Relaxed structures from a DFT study of an O vacancy in amorphous In-Ga oxide (In:Ga = 2:1)

They can include metastable forms and reference structures, such as a clean host or a free molecule. Learned potentials proposed many of the starting structures, and made any amorphous part.

A periodic cell (Ga24In48O107), relaxed in HSE06:
179
Lattice="13.2524 0 0 0 13.2524 0 0 0 13.2524" pbc="T T T"
O 9.917 6.752 0.105
O 13.11 0.869 0.2
O 6.613 10.942 0.174
O 10.481 2.141 0.546
O 1.907 4.103 0.561
O 11.981 4.525 0.619
Ga 0.476 5.264 0.563
Ga 12.239 2.609 0.669
Ga 10.175 4.993 0.728
O 11.67 11.366 0.68
In 4.049 0.227 0.816
O 4.853 9.052 0.797
O 9.438 9.591 0.85
Ga 3.786 7.534 0.975
O 3.182 11.632 1.005
O 0.998 10.083 1.051
O 7.415 6.875 1.201
O 8.401 12.772 1.249
Ga 12.412 12.873 1.327
O 2.705 1.725 1.449
In 3.748 3.952 1.532
O 4.554 5.965 1.476
O 7.543 2.514 1.911
In 9.269 7.793 1.862
In 9.887 11.302 1.921
In 9.324 1.213 2.111
O 0.835 6.21 2.077
In 0.762 8.288 2.114
Ga 1.732 11.351 2.118
In 6.621 11.445 2.211
O 12.939 2.533 2.376
O 9.678 5.261 2.449
Ga 6.083 6.556 2.413
O 5.375 13.203 2.381
O 2.924 8.273 2.465
O 11.059 13.198 2.549
O 0.53 12.73 2.611
O 11.363 7.786 2.703
In 1.401 1.536 3.13
O 4.619 3.118 3.184
O 8.266 10.762 3.25
In 6.175 1.649 3.425
In 8.259 4.216 3.527
Ga 4.274 9.107 3.479
O 6.387 5.166 3.573
O 5.767 7.939 3.568
O 5.221 10.682 3.57
O 2.579 10.947 3.635
O 10.063 2.629 3.685
O 8.839 7.535 3.844
O 10.965 10.759 3.791
Ga 11.879 2.942 3.869
O 0.249 9.346 3.862
In 1.094 5.141 3.982
Ga 11.686 9.079 3.985
O 8.7 0.33 4.071
In 10.704 6.229 4.14
O 12.247 4.702 4.221
In 4.08 12.345 4.223
O 2.716 0.667 4.443
Ga 4.843 4.512 4.448
O 3.322 5.579 4.378
In 12.109 12.556 4.36
O 1.631 3.195 4.47
O 7.454 2.729 4.747
O 12.552 1.419 4.808
O 5.637 0.286 4.889
In 9.069 11.618 4.943
Ga 9.017 1.821 5.088
O 0.85 6.827 5.122
In 7.328 8.041 5.109
O 9.381 4.964 5.218
O 3.572 8.863 5.236
In 1.593 10.249 5.312
O 11.291 7.937 5.455
In 3.024 2.227 5.797
In 2.784 7.011 5.837
O 0.181 11.755 5.775
O 4.689 3.471 5.934
O 10.733 12.418 5.998
O 6.748 6.18 6.197
O 3.231 11.515 6.171
O 6.495 9.488 6.28
O 9.121 10.126 6.468
Ga 8.558 5.757 6.607
O 8.105 12.462 6.709
In 6.186 0.209 6.795
In 12.803 1.51 6.841
O 9.791 1.842 6.753
O 8.801 7.538 6.77
In 13.026 7.633 6.752
In 4.566 9.973 6.759
O 1.466 8.867 6.943
Ga 10.178 8.725 6.972
O 4.179 1.073 7.279
Ga 9.842 0.054 7.42
O 1.554 1.43 7.392
Ga 7.531 10.696 7.36
O 12.203 3.396 7.484
O 3.993 6.536 7.451
O 11.92 9.34 7.531
O 1.449 5.805 7.57
In 12.414 11.541 7.579
O 5.721 11.631 7.627
Ga 5.787 6.363 7.736
In 2.76 12.808 7.713
O 6.937 1.77 7.841
In 5.205 2.939 7.943
Ga 13.2 4.865 8.036
O 12.01 6.253 8.006
O 11.755 0.293 8.074
O 9.251 5.043 8.2
In 10.297 3.199 8.333
O 3.23 3.677 8.309
O 6.143 4.724 8.509
Ga 2.946 5.506 8.639
O 1.178 11.548 8.607
O 3.91 9.799 8.702
In 1.8 9.499 8.947
O 9.984 8.356 9.001
O 9.146 0.058 9.123
O 6.099 7.569 9.075
O 7.357 10.234 9.133
O 11.16 11.116 9.183
In 1.885 2.477 9.308
O 0.665 4.165 9.602
In 10.558 6.278 9.6
Ga 11.496 9.367 9.573
In 7.926 8.362 9.732
In 5.375 11.088 9.672
O 3.539 12.644 9.695
In 7.489 1.173 9.769
O 8.841 2.878 9.806
In 7.702 4.617 9.786
O 2.468 7.758 9.885
O 13.218 8.82 9.989
O 5.565 2.364 10.11
O 0.874 0.997 10.338
O 3.84 5.658 10.261
O 11.121 4.166 10.376
O 8.495 6.414 10.513
In 4.483 7.735 10.471
In 10.506 12.507 10.484
O 6.293 12.788 10.571
In 1.635 12.303 10.689
In 4.515 0.788 11.011
O 11.06 1.171 11.054
O 3.037 2.686 11.065
Ga 12.828 4.305 11.067
In 4.662 4.048 11.178
In 1.142 7.659 11.449
O 4.836 9.86 11.361
O 12.778 12.189 11.412
O 10.97 9.496 11.528
O 1.698 10.393 11.53
Ga 12.755 0.85 11.57
O 6.69 4.493 11.636
In 9.809 2.661 11.768
O 7.905 8.946 11.792
O 9.158 11.741 11.845
O 8.043 1.47 11.942
O 0.303 5.753 12.005
In 11.366 7.378 12.01
O 5.822 7.414 12.057
O 2.834 0.264 12.249
O 13.17 2.854 12.168
Ga 9.325 9.988 12.319
In 7.59 6.291 12.461
In 12.89 10.343 12.557
In 7.397 12.711 12.553
Ga 6.152 9.241 12.654
In 1.935 2.186 12.762
O 2.748 7.9 12.771
O 5.659 0.778 12.885
O 8.921 4.238 12.88
In 3.233 10.041 12.909
O 13.013 8.226 12.991
In 6.845 2.747 13.148
O 4.85 3.38 13.178

A periodic cell (Ga24In48O107), relaxed in r2SCAN:
179
Lattice="13.2524 0 0 0 13.2524 0 0 0 13.2524" pbc="T T T"
O 9.825 6.773 0.029
O 13.165 0.93 0.168
O 6.67 10.928 0.171
O 10.5 2.146 0.509
O 11.962 4.6 0.586
Ga 0.515 5.239 0.606
Ga 12.245 2.676 0.654
Ga 10.159 5.03 0.709
O 11.759 11.379 0.715
In 4.084 0.24 0.803
Ga 3.794 7.524 0.815
O 4.838 9.078 0.794
O 1.77 3.921 0.887
O 9.457 9.582 0.866
O 1.129 10.151 0.873
O 3.283 11.634 1.033
O 7.375 6.853 1.225
O 8.412 12.798 1.294
Ga 12.458 12.929 1.307
O 4.491 5.937 1.413
O 2.749 1.671 1.48
In 3.723 3.891 1.585
In 9.188 7.789 1.892
In 0.718 8.307 1.89
In 9.913 11.332 1.889
O 7.578 2.547 1.96
In 9.364 1.258 2.116
O 0.78 6.237 2.086
Ga 1.763 11.375 2.07
In 6.597 11.42 2.209
O 2.859 8.259 2.29
O 12.873 2.484 2.39
O 9.647 5.341 2.432
Ga 5.987 6.524 2.374
O 5.414 13.202 2.377
O 11.087 13.232 2.535
O 11.295 7.794 2.628
O 0.577 12.739 2.59
In 1.4 1.532 3.122
O 4.669 3.079 3.211
O 8.239 10.679 3.213
Ga 4.122 9.169 3.36
In 6.218 1.619 3.454
O 5.614 7.948 3.466
In 8.262 4.258 3.574
O 6.375 5.224 3.633
O 0.233 9.402 3.626
O 5.231 10.643 3.602
O 2.621 10.859 3.566
O 10.07 2.676 3.738
O 10.914 10.793 3.81
Ga 11.916 2.904 3.949
In 1.101 5.167 3.922
O 8.828 7.631 3.923
Ga 11.698 9.118 3.858
O 8.801 0.292 4.131
In 10.78 6.222 4.084
O 12.268 4.692 4.229
In 4.079 12.327 4.231
O 3.329 5.562 4.304
O 1.637 3.214 4.412
Ga 4.838 4.487 4.442
In 12.072 12.6 4.378
O 2.718 0.653 4.468
O 7.479 2.733 4.792
O 5.712 0.194 4.884
O 12.555 1.384 4.885
In 7.155 8.219 4.886
In 9.053 11.536 4.903
O 0.85 6.911 5.031
Ga 9.045 1.823 5.122
O 9.395 5.116 5.223
O 3.46 8.843 5.165
In 1.557 10.144 5.224
O 11.333 7.987 5.36
O 0.072 11.54 5.651
In 2.97 2.268 5.806
In 2.786 6.941 5.802
O 4.667 3.493 5.946
O 8.883 9.825 6.219
O 3.167 11.504 6.157
O 10.681 12.299 6.206
O 6.959 6.529 6.283
O 6.298 9.37 6.322
Ga 8.659 5.882 6.684
Ga 10.222 8.706 6.732
O 7.986 12.275 6.679
In 6.088 0.148 6.841
O 9.769 1.695 6.811
In 13.068 7.587 6.755
In 4.376 9.895 6.81
O 1.406 8.927 6.999
In 12.761 1.268 7.055
O 4.194 1.096 7.265
Ga 7.389 10.534 7.322
O 1.614 1.526 7.396
O 1.449 5.798 7.445
O 4.026 6.628 7.433
Ga 9.504 13.161 7.383
O 12.217 3.273 7.457
O 9.289 7.393 7.605
O 11.782 9.207 7.626
In 12.475 11.696 7.556
Ga 5.827 6.476 7.746
O 5.637 11.535 7.651
In 2.734 12.869 7.687
O 6.935 1.693 7.847
O 11.977 6.133 7.787
In 5.201 2.972 7.949
Ga 13.208 4.783 7.925
O 9.212 4.835 8.132
O 6.216 4.764 8.333
In 10.332 3.063 8.412
O 3.259 3.821 8.373
O 1.19 11.591 8.595
Ga 2.897 5.694 8.693
O 3.885 9.69 8.816
In 1.765 9.527 9.052
O 7.45 10.177 9.111
O 11.188 11.19 9.122
O 9.208 0.022 9.151
O 6.119 7.579 9.173
In 1.88 2.619 9.321
In 10.498 6.193 9.318
O 0.62 4.28 9.575
Ga 11.534 9.433 9.552
In 7.659 4.56 9.74
O 2.323 7.555 9.713
In 8.028 8.285 9.734
In 5.378 11.069 9.7
O 3.573 12.666 9.661
In 7.482 1.14 9.801
O 8.77 2.809 9.818
O 10.207 8.215 9.951
O 5.555 2.412 10.095
O 0.838 1.07 10.234
O 13.222 9.022 10.164
O 11.041 4.038 10.319
O 3.938 5.715 10.261
O 8.549 6.295 10.492
In 4.413 7.777 10.525
In 10.561 12.454 10.592
O 6.293 12.781 10.581
In 1.648 12.412 10.658
O 12.09 6.378 10.788
O 11.049 1.189 10.937
In 4.494 0.83 10.994
O 3.007 2.723 11.128
Ga 12.755 4.562 11.053
In 4.631 4.081 11.226
In 1.016 7.432 11.36
O 4.871 9.867 11.376
O 1.79 10.48 11.4
O 12.768 12.294 11.387
Ga 12.751 1.004 11.515
O 6.677 4.493 11.626
In 9.832 2.704 11.731
O 11.035 9.794 11.704
O 7.923 8.908 11.821
O 9.104 11.791 11.871
O 8.066 1.482 11.989
O 13.084 2.933 12.11
O 0.856 5.496 12.1
O 5.796 7.399 12.129
In 11.192 7.715 12.09
O 2.807 0.277 12.236
In 7.594 6.29 12.44
Ga 9.261 10.051 12.357
O 2.823 7.918 12.534
In 12.985 10.407 12.466
In 7.374 12.765 12.6
Ga 6.166 9.226 12.672
In 1.876 2.193 12.815
O 5.66 0.822 12.861
O 8.873 4.233 12.929
In 3.211 10.076 12.881
O 13.046 8.187 13.024
In 6.891 2.82 13.166
O 4.858 3.388 13.222

A periodic cell (Ga24In48O107), relaxed in HSE06:
179
Lattice="13.2524 0 0 0 13.2524 0 0 0 13.2524" pbc="T T T"
O 9.836 6.775 0.029
O 13.146 0.918 0.183
O 6.64 10.955 0.18
O 10.493 2.163 0.528
O 11.961 4.594 0.6
Ga 0.51 5.241 0.596
Ga 12.243 2.671 0.651
Ga 10.154 5.024 0.698
O 11.736 11.394 0.74
In 4.075 0.232 0.793
O 1.819 3.963 0.812
O 4.844 9.08 0.779
Ga 3.804 7.536 0.864
O 9.423 9.597 0.897
O 1.098 10.142 0.923
O 3.259 11.632 1.016
O 7.379 6.831 1.213
O 8.439 12.813 1.273
Ga 12.454 12.931 1.339
O 4.501 5.945 1.434
O 2.754 1.687 1.452
In 3.748 3.897 1.54
O 7.572 2.536 1.948
In 9.18 7.785 1.879
In 0.754 8.301 1.916
In 9.899 11.345 1.905
In 9.366 1.258 2.121
O 0.794 6.233 2.085
Ga 1.764 11.378 2.08
In 6.579 11.433 2.21
O 2.877 8.272 2.328
O 12.899 2.494 2.381
O 9.634 5.323 2.421
Ga 6.005 6.521 2.381
O 5.405 13.212 2.362
O 11.265 7.787 2.628
O 0.596 12.755 2.585
O 11.093 13.238 2.568
In 1.421 1.547 3.099
O 4.67 3.105 3.181
O 8.224 10.744 3.218
In 6.202 1.633 3.435
Ga 4.128 9.166 3.404
O 5.623 7.952 3.464
In 8.251 4.256 3.561
O 6.369 5.224 3.646
O 5.204 10.662 3.59
O 2.599 10.875 3.59
O 10.078 2.677 3.728
O 0.231 9.349 3.663
Ga 11.686 9.113 3.845
O 10.91 10.79 3.81
Ga 11.921 2.908 3.925
In 1.104 5.164 3.934
O 8.793 7.635 3.9
O 8.817 0.303 4.137
In 10.772 6.212 4.056
O 12.267 4.697 4.2
In 4.064 12.338 4.233
O 3.316 5.574 4.347
O 2.731 0.676 4.44
O 1.644 3.213 4.409
Ga 4.814 4.489 4.439
In 12.043 12.612 4.415
O 7.485 2.728 4.762
O 5.701 0.208 4.859
O 12.54 1.401 4.887
In 7.143 8.193 4.895
In 9.052 11.552 4.907
Ga 9.057 1.837 5.113
O 0.85 6.86 5.088
O 9.388 5.114 5.194
O 3.46 8.846 5.192
In 1.537 10.168 5.241
O 11.314 7.978 5.333
O 0.044 11.542 5.673
In 2.968 2.254 5.807
In 2.775 6.953 5.839
O 4.658 3.476 5.936
O 8.886 9.847 6.224
O 3.16 11.53 6.155
O 10.668 12.332 6.194
O 6.968 6.523 6.296
O 6.302 9.391 6.294
Ga 8.666 5.862 6.662
In 13.034 7.61 6.735
Ga 10.213 8.711 6.701
O 7.987 12.284 6.672
In 6.089 0.145 6.806
O 9.759 1.726 6.816
In 4.392 9.937 6.784
In 12.784 1.328 7.027
O 1.394 8.914 6.985
O 4.199 1.078 7.242
Ga 7.389 10.542 7.311
O 1.629 1.527 7.408
O 4.046 6.579 7.428
Ga 9.495 13.191 7.368
O 12.223 3.292 7.473
O 1.493 5.767 7.502
O 9.314 7.367 7.544
O 11.759 9.169 7.606
O 5.648 11.554 7.634
In 12.518 11.849 7.595
In 2.757 12.865 7.712
O 6.925 1.663 7.842
O 12.008 6.144 7.789
Ga 5.844 6.456 7.756
In 5.221 2.946 7.933
Ga 13.225 4.798 7.959
O 9.233 4.846 8.135
O 6.225 4.744 8.348
In 10.343 3.079 8.434
O 3.286 3.744 8.391
O 1.214 11.595 8.61
Ga 2.964 5.596 8.663
O 3.871 9.767 8.76
In 1.773 9.522 9.026
O 9.218 0.015 9.139
O 7.41 10.174 9.095
O 11.27 11.199 9.125
In 10.455 6.297 9.236
O 6.111 7.579 9.167
In 1.869 2.595 9.349
Ga 11.56 9.422 9.504
O 0.61 4.243 9.596
In 7.685 4.563 9.741
In 5.371 11.074 9.684
O 3.569 12.676 9.679
In 7.483 1.127 9.79
O 8.755 2.8 9.803
O 2.404 7.653 9.799
In 7.989 8.32 9.785
O 10.158 8.294 9.896
O 5.553 2.384 10.085
O 13.23 8.945 10.104
O 0.838 1.05 10.267
O 3.92 5.685 10.262
O 11.057 3.885 10.353
O 8.53 6.323 10.476
In 4.438 7.746 10.53
In 10.549 12.421 10.578
O 6.298 12.774 10.571
In 1.651 12.39 10.684
O 11.926 6.305 10.754
In 4.505 0.816 11.003
O 11.035 1.113 11.013
Ga 12.712 4.542 11.046
O 3.017 2.716 11.13
In 4.653 4.05 11.197
In 1.077 7.492 11.395
O 4.864 9.861 11.358
O 1.761 10.469 11.447
O 12.79 12.262 11.413
Ga 12.747 0.963 11.544
O 6.685 4.495 11.6
In 9.832 2.669 11.729
O 11.048 9.748 11.741
O 7.915 8.939 11.841
O 9.101 11.764 11.854
O 8.056 1.476 11.98
O 13.105 2.924 12.135
O 0.745 5.568 12.083
O 5.82 7.41 12.107
In 11.226 7.683 12.089
O 2.812 0.282 12.235
In 7.59 6.273 12.432
Ga 9.287 10.038 12.379
In 12.964 10.413 12.523
O 2.807 7.92 12.618
In 7.383 12.759 12.595
Ga 6.16 9.246 12.664
In 1.873 2.195 12.799
O 5.654 0.803 12.857
O 8.874 4.227 12.912
In 3.216 10.067 12.879
O 13.056 8.197 13.016
In 6.91 2.814 13.157
O 4.903 3.407 13.202
